Relaxed surfaces of Ta6Ga2Ge9As (C2)

Miller indices refer to the conventional cell with roughly a = 14.4 Å, b = 8.6 Å, c = 9.9 Å, beta = 109.8°. A slab's termination, or an adsorbate's site, needn't be the most stable one. Unless it was free, the lattice is the bulk crystal's, which may come from another functional.

A (001) slab (4 As, 8 Ga, 36 Ge and 24 Ta atoms), relaxed in r2SCAN:
72
Lattice="8.3818 0 0 3.9692 7.3824 0 0 0 32.0228" pbc="T T F"
Ge 11.456 5.991 7.416
As 4.515 3.397 7.487
Ga 1.841 3.056 7.655
Ge 3.438 0.141 7.764
Ta 5.997 1.053 7.838
Ge 7.12 3.47 8.002
Ta 8.982 5.41 7.974
Ge 8.576 0.913 8.095
Ta 5.538 5.749 8.329
Ge 4.473 1.898 9.776
Ta 3.135 4.309 9.849
Ge 9.993 6.713 9.933
Ta 1.948 1.204 10.08
Ge 8.9 3.647 10.088
Ga 7.477 6.129 10.191
Ta 7.105 1.679 10.474
Ge 5.753 4.16 10.487
Ge 4.17 6.641 10.555
Ge 9.997 5.086 12.121
Ta 4.604 0.184 12.234
Ge 3.066 2.596 12.154
Ga 8.937 1.975 12.492
Ta 7.455 4.452 12.54
Ge 5.971 6.888 12.478
Ge 5.673 2.523 12.843
Ge 7.185 0.038 12.868
Ta 4.167 4.935 12.88
Ge 3.083 0.957 14.403
Ta 10.066 3.451 14.52
Ge 8.55 5.875 14.51
Ge 7.465 2.791 14.824
Ga 6.031 5.269 14.833
Ta 0.552 0.352 14.864
Ta 5.642 0.85 15.175
As 4.264 3.309 15.154
Ge 11.104 5.812 15.246
Ge 8.527 4.272 16.777
Ta 7.102 6.733 16.848
As 1.62 1.728 16.869
Ga 7.438 1.101 17.19
Ta 5.982 3.598 17.159
Ge 4.529 6.046 17.199
Ta 2.716 4.068 17.503
Ge 9.681 6.551 17.513
Ge 4.25 1.655 17.62
Ta 8.615 2.584 19.143
Ge 1.645 0.116 19.18
Ge 7.087 4.99 19.155
Ge 6.041 1.92 19.545
Ga 4.551 4.363 19.531
Ta 11.453 6.842 19.483
Ta 8.181 7.332 19.788
Ge 2.815 2.446 19.869
Ge 9.691 4.903 19.901
Ge 8.547 0.82 21.536
Ge 7.112 3.39 21.468
Ta 5.679 5.837 21.549
Ga 5.996 0.234 21.832
Ta 4.57 2.771 21.942
Ge 3.096 5.188 21.934
Ge 8.26 5.677 22.089
Ge 2.763 0.876 22.247
Ta 9.655 3.196 22.173
Ta 7.249 1.762 23.694
Ge 5.657 4.178 23.928
Ta 9.886 5.95 24.048
Ge 4.094 6.671 24.021
Ta 6.755 6.516 24.185
Ge 4.801 0.956 24.259
Ga 2.991 3.743 24.368
As 1.424 1.549 24.536
Ge 8.203 4.046 24.607

A (001) slab (4 As, 8 Ga, 36 Ge and 24 Ta atoms), relaxed in r2SCAN:
72
Lattice="8.3818 0 0 3.9692 7.3824 0 0 0 32.0107" pbc="T T F"
Ge 10.056 5.045 7.423
Ge 3.063 2.51 7.488
Ga 8.818 2.206 7.641
Ta 4.59 0.175 7.794
Ge 5.972 6.675 7.752
Ge 5.664 2.624 7.882
Ta 7.541 4.554 7.967
Ge 7.156 0.054 8.094
Ta 4.113 4.91 8.37
Ge 3.012 1.005 9.671
Ta 10.077 3.445 9.919
Ge 8.57 5.86 9.916
Ge 7.452 2.781 10.042
Ta 0.504 0.334 10.093
Ga 6.058 5.288 10.186
Ta 5.639 0.848 10.463
As 4.313 3.288 10.463
Ge 11.099 5.806 10.568
Ge 8.517 4.238 12.11
As 1.608 1.718 12.168
Ta 7.099 6.722 12.218
Ga 7.44 1.104 12.489
Ta 5.989 3.591 12.523
Ge 4.516 6.035 12.51
Ta 2.714 4.062 12.828
Ge 4.243 1.648 12.929
Ge 9.68 6.545 12.863
Ge 1.632 0.112 14.49
Ta 8.605 2.59 14.457
Ge 7.076 5 14.504
Ga 4.554 4.368 14.835
Ta 11.443 6.86 14.843
Ge 6.022 1.922 14.855
Ge 2.791 2.453 15.172
Ge 9.648 4.918 15.233
Ta 8.166 7.342 15.162
Ge 8.554 0.888 16.839
Ge 7.105 3.398 16.778
Ta 5.671 5.851 16.849
Ga 6.032 0.242 17.176
Ta 4.545 2.736 17.168
Ge 3.079 5.173 17.156
Ge 2.783 0.8 17.521
Ge 8.251 5.703 17.507
Ta 9.65 3.214 17.553
Ge 5.657 4.141 19.148
Ge 4.163 6.611 19.082
Ta 7.174 1.717 19.183
Ge 4.583 1.065 19.501
Ga 3.128 3.537 19.522
Ta 10.007 5.993 19.487
As 1.379 1.582 19.843
Ta 6.723 6.497 19.792
Ge 8.24 4.072 19.901
Ge 5.636 2.541 21.442
Ta 4.206 5.001 21.547
As 11.067 7.325 21.548
Ga 8.479 6.735 21.825
Ta 3.122 1.898 21.917
Ge 10.027 4.32 21.969
Ta 8.199 2.323 22.092
Ge 6.786 4.793 22.095
Ge 1.343 0.008 22.34
Ta 5.764 0.887 23.64
Ge 4.187 3.29 23.917
Ta 8.424 5.082 24.044
Ge 11.013 5.821 24.129
Ta 5.296 5.607 24.217
Ge 3.329 0.085 24.258
Ga 9.887 2.844 24.369
Ge 8.375 0.675 24.522
Ge 6.8 3.099 24.587

A (10-1) slab (6 As, 12 Ga, 54 Ge and 36 Ta atoms), relaxed in r2SCAN:
108
Lattice="8.6007 0 0 0 14.4269 0 0 0 27.4642" pbc="T T F"
As 0.65 4.904 7.408
Ge 5.037 12.109 7.422
Ge 3.731 4.711 7.595
Ge 7.984 11.979 7.583
Ge 2.631 2.323 7.845
Ga 5.905 2.25 7.842
Ga 1.559 9.407 7.833
Ge 6.877 9.624 7.776
Ta 2.141 12.097 7.822
Ta 6.482 4.937 7.864
Ta 8.578 2.448 8.035
Ge 4.817 7.038 8.037
Ta 4.228 9.656 8.006
Ge 0.569 14.256 8.09
Ge 7.78 7.088 8.187
Ge 3.559 14.175 8.223
Ta 2.085 6.82 8.491
Ta 6.409 14.073 8.471
Ge 0.623 11.143 9.747
Ge 4.92 3.949 9.772
Ta 2.097 4.1 9.848
Ge 3.599 11.228 9.909
Ta 6.417 11.276 9.9
Ge 7.86 3.944 9.971
Ga 1.395 1.421 10.139
Ta 4.278 1.392 10.122
Ga 5.714 8.614 10.066
Ta 8.578 8.603 10.149
Ge 2.864 8.7 10.25
Ge 7.152 1.455 10.279
Ta 6.447 6.063 10.593
Ge 3.664 6.188 10.574
Ta 2.125 13.266 10.596
Ge 7.956 13.387 10.566
As 0.664 6.125 10.727
Ge 4.981 13.336 10.713
Ge 0.722 3.116 12.134
As 4.999 10.329 12.11
Ge 3.594 3.115 12.172
Ta 6.426 3.19 12.223
Ge 7.915 10.316 12.173
Ta 2.155 10.398 12.221
Ge 2.844 0.61 12.541
Ga 5.718 0.587 12.568
Ta 8.598 0.606 12.598
Ga 1.429 7.834 12.598
Ta 4.294 7.834 12.588
Ge 7.156 7.804 12.562
Ge 3.54 12.529 12.934
Ta 2.108 5.233 12.957
Ge 4.951 5.282 13.015
Ge 7.857 5.254 12.992
Ta 6.405 12.405 13.003
Ge 0.652 12.475 12.993
Ge 4.951 2.258 14.449
Ta 2.108 2.307 14.507
Ge 7.857 2.286 14.472
Ge 3.54 9.437 14.53
Ge 0.652 9.492 14.471
Ta 6.405 9.562 14.461
Ge 2.844 6.929 14.923
Ta 8.598 6.934 14.866
Ga 5.718 6.953 14.897
Ga 1.429 14.132 14.866
Ta 4.294 14.133 14.876
Ge 7.156 14.163 14.902
Ta 6.426 4.35 15.242
Ta 2.155 11.568 15.243
Ge 0.722 4.423 15.33
Ge 3.594 4.425 15.292
Ge 7.915 11.65 15.292
As 4.999 11.638 15.354
As 0.664 1.415 16.737
Ge 4.981 8.631 16.751
Ge 3.664 1.351 16.89
Ta 6.447 1.477 16.871
Ge 7.956 8.579 16.899
Ta 2.125 8.701 16.868
Ge 7.152 6.085 17.185
Ge 2.864 13.266 17.215
Ga 1.395 6.118 17.325
Ta 4.278 6.148 17.343
Ta 8.578 13.364 17.316
Ga 5.714 13.352 17.398
Ge 7.86 3.596 17.494
Ta 2.097 3.44 17.616
Ge 3.599 10.739 17.556
Ta 6.417 10.69 17.564
Ge 4.92 3.59 17.692
Ge 0.623 10.824 17.717
Ta 2.085 0.719 18.973
Ta 6.409 7.894 18.994
Ge 3.559 7.792 19.241
Ge 7.78 0.451 19.277
Ge 4.817 0.502 19.427
Ta 8.578 5.092 19.429
Ge 0.569 7.711 19.374
Ta 4.228 12.311 19.458
Ta 6.482 2.602 19.6
Ge 2.631 5.217 19.619
Ga 5.905 5.289 19.622
Ta 2.141 9.869 19.643
Ga 1.559 12.56 19.632
Ge 6.877 12.343 19.688
Ge 3.731 2.828 19.87
Ge 7.984 9.988 19.881
Ge 5.037 9.858 20.042
As 0.65 2.635 20.056

A (110) slab (4 As, 8 Ga, 36 Ge and 24 Ta atoms), relaxed in r2SCAN with the first 29 atoms held:
72
Lattice="8.3818 0 0 -2.8988 9.4801 0 0 0 28.8013" pbc="T T F"
Ga 5.97 4.465 11.697
Ta 0.883 1.59 12.326
Ge 3.421 2.388 12.273
Ta -0.564 6.378 12.348
Ge 1.998 7.135 12.266
Ta 5.966 1.87 12.89
Ta 4.53 6.625 12.895
Ge -0.648 3.771 13.506
Ta 1.913 4.506 13.493
As -2.118 8.53 13.519
Ta 0.451 9.194 13.488
Ge 4.488 3.986 14.093
Ge 3.047 8.766 14.093
Ge 7.753 1.158 14.711
Ge 1.966 1.873 14.743
Ge 6.282 5.812 14.708
As 0.519 6.588 14.761
Ga 4.48 1.408 15.319
Ga 3.076 6.14 15.324
Ge 0.494 4.041 15.93
Ta 4.885 8.049 15.926
Ta 6.329 3.311 15.952
Ge -0.957 8.86 15.97
Ta 3.031 3.559 16.515
Ta 1.574 8.286 16.502
Ge 6.239 0.723 17.14
Ta 0.44 1.436 17.119
Ta -0.99 6.186 17.104
Ge 4.812 5.46 17.154
Ge 3.529 2.501 7.472
Ge 5.926 3.495 7.508
Ge 2.09 7.305 7.462
As 4.769 7.968 7.464
Ga 0.402 2.841 8.122
Ga -0.981 7.604 8.158
Ge 4.9 5.631 8.416
Ge 6.363 0.635 8.579
Ta 2.42 4.74 8.719
Ta 3.862 0.032 8.756
Ta 0.467 0.18 9.288
Ta -0.936 4.933 9.302
Ge 2.297 2.071 9.8
Ge 0.912 6.792 9.806
Ta 3.468 7.526 9.915
Ta 4.858 2.736 9.982
Ge 7.42 2.315 10.461
Ge 6 7.017 10.454
Ge 0.914 4.164 11.033
Ge -0.533 8.906 11.008
Ge 4.929 0.182 11.116
Ge 3.507 4.926 11.072
Ga 4.522 9.225 11.663
Ge 3.02 0.973 17.738
Ge 1.567 5.686 17.721
Ge 3.382 7.537 18.24
Ge 4.837 2.785 18.272
Ge -0.965 3.551 18.367
Ge -2.424 8.296 18.355
Ga 1.542 3.111 19.091
Ga 0.09 7.858 19.073
Ta 4.882 0.239 19.477
Ta 3.417 4.999 19.482
Ge 5.89 5.737 19.893
Ge 7.331 0.996 20.004
Ta 1.532 0.532 20.07
Ta 0.099 5.292 20.085
Ta 5.833 3.136 20.588
Ta 4.341 7.836 20.562
Ge 3.441 2.203 20.814
As 2.029 6.829 20.95
Ge 0.079 2.851 21.323
Ge -1.419 7.567 21.285

A (11-1) slab (4 As, 8 Ga, 36 Ge and 24 Ta atoms), relaxed in r2SCAN with the first 27 atoms held:
72
Lattice="8.3818 0 0 1.0704 10.8991 0 0 0 27.764" pbc="T T F"
Ta 5.296 3.032 11.647
Ge 0.907 1.175 11.683
Ta 1.997 3.617 11.882
Ge 6.742 0.56 12.123
Ta 3.423 9.644 12.15
Ga 3.423 1.209 12.385
Ge 4.906 7.261 12.703
Ge 9.224 9.135 12.672
Ge 5.996 9.692 12.944
Ta 2.36 6.732 13.206
Ge 6.379 4.854 13.262
Ta 7.444 7.292 13.461
Ge 3.784 4.299 13.714
Ta 7.762 2.407 13.763
Ga 0.511 4.89 14.001
Ge 0.928 0.058 14.223
As 5.194 1.932 14.228
Ge 1.977 2.491 14.5
Ta 7.818 10.446 14.788
Ge 3.45 8.544 14.851
Ta 3.46 0.096 15.032
Ta 4.852 6.11 15.325
Ge 0.885 7.943 15.3
Ga 5.97 8.586 15.577
Ge 6.355 3.811 15.837
Ge 2.27 5.592 15.816
Ge 7.442 6.195 16.089
As 2.514 8.436 7.328
Ta 4.888 9.336 7.825
Ge 6.52 7.127 7.967
Ge 7.443 9.711 8.157
Ge 7.882 4.678 8.575
Ta 3.974 6.727 8.637
Ge 5.268 4.39 8.665
Ta 9.042 7.256 8.692
Ga 2.049 4.805 9.047
Ge 2.402 0.073 9.315
Ge 6.792 1.544 9.346
Ta 0.9 2.328 9.298
Ge 3.498 2.436 9.743
Ta 9.332 10.222 10.054
As 4.982 8.407 10.259
Ta 6.006 10.819 10.287
Ge 2.347 7.809 10.582
Ta 6.355 5.987 10.661
Ga 7.514 8.428 10.788
Ge 7.794 3.609 11.047
Ge 3.808 5.358 11.004
Ge 8.965 6.003 11.323
Ta 3.843 3.231 16.409
As 7.855 1.286 16.476
Ta 0.525 3.705 16.545
Ge 5.188 0.704 16.905
Ta 1.945 9.86 16.961
Ga 2.025 1.458 17.222
Ge 3.384 7.41 17.442
Ge 7.772 9.33 17.446
Ge 4.537 9.775 17.548
Ta 0.759 6.925 17.935
Ge 4.877 4.994 18.13
Ta 5.987 7.423 18.113
Ta 6.339 2.556 18.304
Ge 2.13 4.692 18.588
Ga 7.476 4.94 18.805
Ge 3.907 1.935 19.171
Ge 0.615 2.647 19.222
Ge 7.746 0.292 19.258
Ta 6.232 10.534 19.381
Ta 1.991 0.079 19.491
Ge 1.907 8.636 19.565
Ge 7.628 8.353 20.023
Ga 4.485 8.603 20.031

A (001) slab (2 As, 4 Ga, 18 Ge and 12 Ta atoms), relaxed in RPBE:
36
Lattice="8.5009 0 0 4.0288 7.4856 0 0 0 22.7927" pbc="T T F"
Ge 11.62 6.042 7.393
As 4.586 3.438 7.513
Ga 1.874 3.11 7.622
Ge 3.503 0.164 7.815
Ta 6.098 1.087 7.858
Ge 7.242 3.531 7.968
Ta 9.096 5.499 7.968
Ge 8.7 0.9 8.065
Ta 5.622 5.838 8.341
Ge 4.542 1.939 9.85
Ta 3.197 4.376 9.888
Ge 10.179 6.79 9.942
Ta 1.983 1.23 10.04
Ge 9.058 3.691 10.097
Ga 7.593 6.23 10.265
Ta 7.201 1.707 10.433
Ge 5.882 4.227 10.545
Ge 4.299 6.724 10.611
Ge 3.085 2.556 12.247
Ge 10.138 5.133 12.181
Ta 4.679 0.2 12.359
Ga 9.011 1.999 12.528
Ge 6.081 6.991 12.695
Ta 7.572 4.569 12.753
Ge 5.735 2.651 12.942
Ta 4.226 4.991 12.904
Ge 11.322 7.472 12.851
Ta 10.29 3.548 14.452
Ge 8.708 5.984 14.728
Ta 0.442 0.329 14.825
Ge 3.053 1.029 14.824
Ta 5.748 0.878 14.934
Ge 7.79 2.726 14.978
Ga 5.968 5.556 15.171
As 4.394 3.323 15.279
Ge 11.297 5.849 15.4

A (001) slab with H added as an adsorbate (2 As, 4 Ga, 18 Ge, 1 H and 12 Ta atoms), relaxed in RPBE with the first 18 atoms held:
37
Lattice="8.5009 0 0 4.0288 7.4856 0 0 0 22.7927" pbc="T T F"
Ge 11.62 6.042 6.143
As 4.586 3.438 6.263
Ga 1.874 3.11 6.372
Ge 3.503 0.164 6.565
Ta 6.098 1.087 6.608
Ge 7.242 3.531 6.718
Ta 9.096 5.499 6.718
Ge 8.7 0.9 6.815
Ta 5.622 5.838 7.091
Ge 4.542 1.939 8.6
Ta 3.197 4.376 8.638
Ge 10.179 6.79 8.692
Ta 1.983 1.23 8.79
Ge 9.058 3.691 8.847
Ga 7.593 6.23 9.015
Ta 7.201 1.707 9.183
Ge 5.882 4.227 9.295
Ge 4.299 6.724 9.361
Ge 10.143 5.138 10.922
Ge 3.091 2.566 10.999
Ta 4.684 0.206 11.09
Ga 9.003 2.008 11.277
Ge 6.083 7.018 11.424
Ta 7.592 4.558 11.486
Ge 11.324 7.469 11.615
Ge 5.745 2.645 11.688
Ta 4.222 5.002 11.682
Ta 10.265 3.545 13.188
Ge 3.066 1.063 13.505
Ge 8.68 6.015 13.465
Ta 0.465 0.29 13.609
Ta 5.749 0.893 13.686
Ge 7.803 2.706 13.779
Ga 6.015 5.384 13.765
As 4.359 3.326 14.073
Ge 11.235 5.854 14.112
H 5.387 6.686 14.9

A (001) slab with H added as an adsorbate (2 As, 4 Ga, 18 Ge, 1 H and 12 Ta atoms), relaxed in RPBE with the first 18 atoms held:
37
Lattice="8.5009 0 0 4.0288 7.4856 0 0 0 22.7927" pbc="T T F"
Ge 11.62 6.042 6.143
As 4.586 3.438 6.263
Ga 1.874 3.11 6.372
Ge 3.503 0.164 6.565
Ta 6.098 1.087 6.608
Ge 7.242 3.531 6.718
Ta 9.096 5.499 6.718
Ge 8.7 0.9 6.815
Ta 5.622 5.838 7.091
Ge 4.542 1.939 8.6
Ta 3.197 4.376 8.638
Ge 10.179 6.79 8.692
Ta 1.983 1.23 8.79
Ge 9.058 3.691 8.847
Ga 7.593 6.23 9.015
Ta 7.201 1.707 9.183
Ge 5.882 4.227 9.295
Ge 4.299 6.724 9.361
Ge 10.143 5.143 10.934
Ta 4.665 0.203 11.044
Ge 3.096 2.561 10.989
Ga 9.009 2.002 11.285
Ge 6.093 7 11.427
Ta 7.583 4.564 11.495
Ta 4.233 4.994 11.646
Ge 11.297 7.462 11.639
Ge 5.742 2.62 11.716
Ta 10.313 3.56 13.196
Ge 8.732 6.025 13.44
Ge 3.084 1.05 13.523
Ta 0.463 0.352 13.575
Ge 7.81 2.758 13.742
Ta 5.783 0.91 13.872
Ga 6.005 5.559 13.865
As 4.394 3.361 14.019
Ge 11.331 5.857 14.147
H 5.187 0.713 15.563

A (001) slab with H added as an adsorbate (2 As, 4 Ga, 18 Ge, 1 H and 12 Ta atoms), relaxed in RPBE with the first 18 atoms held:
37
Lattice="8.5009 0 0 4.0288 7.4856 0 0 0 22.7927" pbc="T T F"
Ge 11.62 6.042 6.143
As 4.586 3.438 6.263
Ga 1.874 3.11 6.372
Ge 3.503 0.164 6.565
Ta 6.098 1.087 6.608
Ge 7.242 3.531 6.718
Ta 9.096 5.499 6.718
Ge 8.7 0.9 6.815
Ta 5.622 5.838 7.091
Ge 4.542 1.939 8.6
Ta 3.197 4.376 8.638
Ge 10.179 6.79 8.692
Ta 1.983 1.23 8.79
Ge 9.058 3.691 8.847
Ga 7.593 6.23 9.015
Ta 7.201 1.707 9.183
Ge 5.882 4.227 9.295
Ge 4.299 6.724 9.361
Ge 10.153 5.117 10.935
Ge 3.095 2.546 10.999
Ta 4.681 0.181 11.121
Ga 9.01 1.987 11.282
Ta 7.569 4.605 11.446
Ge 6.086 6.989 11.422
Ta 4.261 4.971 11.62
Ge 11.316 7.454 11.631
Ge 5.764 2.629 11.687
Ta 10.294 3.509 13.188
Ge 8.748 5.981 13.502
Ge 3.044 1.015 13.565
Ta 0.325 0.348 13.672
Ge 7.773 2.881 13.661
Ta 5.815 0.902 13.763
Ga 5.995 5.577 13.896
As 4.412 3.312 14.046
Ge 11.395 5.694 14.138
H 7.384 0.669 14.933

A (001) slab with N added as an adsorbate (2 As, 4 Ga, 18 Ge, 1 N and 12 Ta atoms), relaxed in RPBE with the first 18 atoms held:
37
Lattice="8.5009 0 0 4.0288 7.4856 0 0 0 22.7927" pbc="T T F"
Ge 11.62 6.042 6.143
As 4.586 3.438 6.263
Ga 1.874 3.11 6.372
Ge 3.503 0.164 6.565
Ta 6.098 1.087 6.608
Ge 7.242 3.531 6.718
Ta 9.096 5.499 6.718
Ge 8.7 0.9 6.815
Ta 5.622 5.838 7.091
Ge 4.542 1.939 8.6
Ta 3.197 4.376 8.638
Ge 10.179 6.79 8.692
Ta 1.983 1.23 8.79
Ge 9.058 3.691 8.847
Ga 7.593 6.23 9.015
Ta 7.201 1.707 9.183
Ge 5.882 4.227 9.295
Ge 4.299 6.724 9.361
Ge 10.147 5.133 10.941
Ge 3.099 2.582 10.995
Ta 4.666 0.205 11.084
Ga 9.015 2.02 11.27
Ta 7.564 4.566 11.423
Ge 6.102 7.004 11.394
Ge 7.289 0.016 11.596
Ge 5.739 2.635 11.721
Ta 4.229 5.022 11.689
Ta 10.288 3.477 13.215
Ge 8.706 5.959 13.42
Ta 0.4 0.352 13.636
Ge 3.073 0.984 13.61
Ge 7.752 2.888 13.662
Ta 5.839 0.835 13.802
Ga 6.046 5.517 13.823
As 4.424 3.261 14.089
Ge 11.33 5.634 14.217
N 11.386 7.455 14.886

A (001) slab with N added as an adsorbate (2 As, 4 Ga, 18 Ge, 1 N and 12 Ta atoms), relaxed in RPBE with the first 18 atoms held:
37
Lattice="8.5009 0 0 4.0288 7.4856 0 0 0 22.7927" pbc="T T F"
Ge 11.62 6.042 6.143
As 4.586 3.438 6.263
Ga 1.874 3.11 6.372
Ge 3.503 0.164 6.565
Ta 6.098 1.087 6.608
Ge 7.242 3.531 6.718
Ta 9.096 5.499 6.718
Ge 8.7 0.9 6.815
Ta 5.622 5.838 7.091
Ge 4.542 1.939 8.6
Ta 3.197 4.376 8.638
Ge 10.179 6.79 8.692
Ta 1.983 1.23 8.79
Ge 9.058 3.691 8.847
Ga 7.593 6.23 9.015
Ta 7.201 1.707 9.183
Ge 5.882 4.227 9.295
Ge 4.299 6.724 9.361
Ge 10.144 5.131 10.909
Ge 3.1 2.546 10.991
Ta 4.66 0.184 11.052
Ga 8.956 2.047 11.373
Ta 7.569 4.589 11.438
Ge 6.092 6.983 11.427
Ta 4.247 4.975 11.629
Ge 11.308 7.479 11.636
Ge 5.778 2.626 11.732
Ta 10.328 3.566 13.202
Ge 8.772 6.021 13.416
Ge 3.049 0.982 13.564
Ta 0.341 0.39 13.713
Ta 5.821 0.904 13.779
Ga 6.028 5.459 13.96
As 4.347 3.301 14.061
Ge 11.406 5.752 14.104
Ge 7.874 3.347 14.195
N 7.49 1.418 14.742

A (001) slab with N added as an adsorbate (2 As, 4 Ga, 18 Ge, 1 N and 12 Ta atoms), relaxed in RPBE with the first 18 atoms held:
37
Lattice="8.5009 0 0 4.0288 7.4856 0 0 0 22.7927" pbc="T T F"
Ge 11.62 6.042 6.143
As 4.586 3.438 6.263
Ga 1.874 3.11 6.372
Ge 3.503 0.164 6.565
Ta 6.098 1.087 6.608
Ge 7.242 3.531 6.718
Ta 9.096 5.499 6.718
Ge 8.7 0.9 6.815
Ta 5.622 5.838 7.091
Ge 4.542 1.939 8.6
Ta 3.197 4.376 8.638
Ge 10.179 6.79 8.692
Ta 1.983 1.23 8.79
Ge 9.058 3.691 8.847
Ga 7.593 6.23 9.015
Ta 7.201 1.707 9.183
Ge 5.882 4.227 9.295
Ge 4.299 6.724 9.361
Ge 10.135 5.156 10.909
Ge 3.081 2.572 10.983
Ta 4.694 0.196 11.094
Ga 8.999 2.005 11.279
Ge 6.095 6.933 11.441
Ta 7.583 4.533 11.52
Ge 5.739 2.607 11.621
Ge 11.349 7.457 11.634
Ta 4.241 4.966 11.65
Ta 10.192 3.484 13.314
Ge 3.155 0.963 13.398
Ge 8.72 5.978 13.452
Ta 0.465 0.508 13.679
Ta 5.747 0.855 13.692
Ge 7.367 2.954 13.91
Ga 5.87 5.577 14.039
As 4.298 3.335 14.08
Ge 11.306 5.891 14.083
N 9.207 2.315 14.557
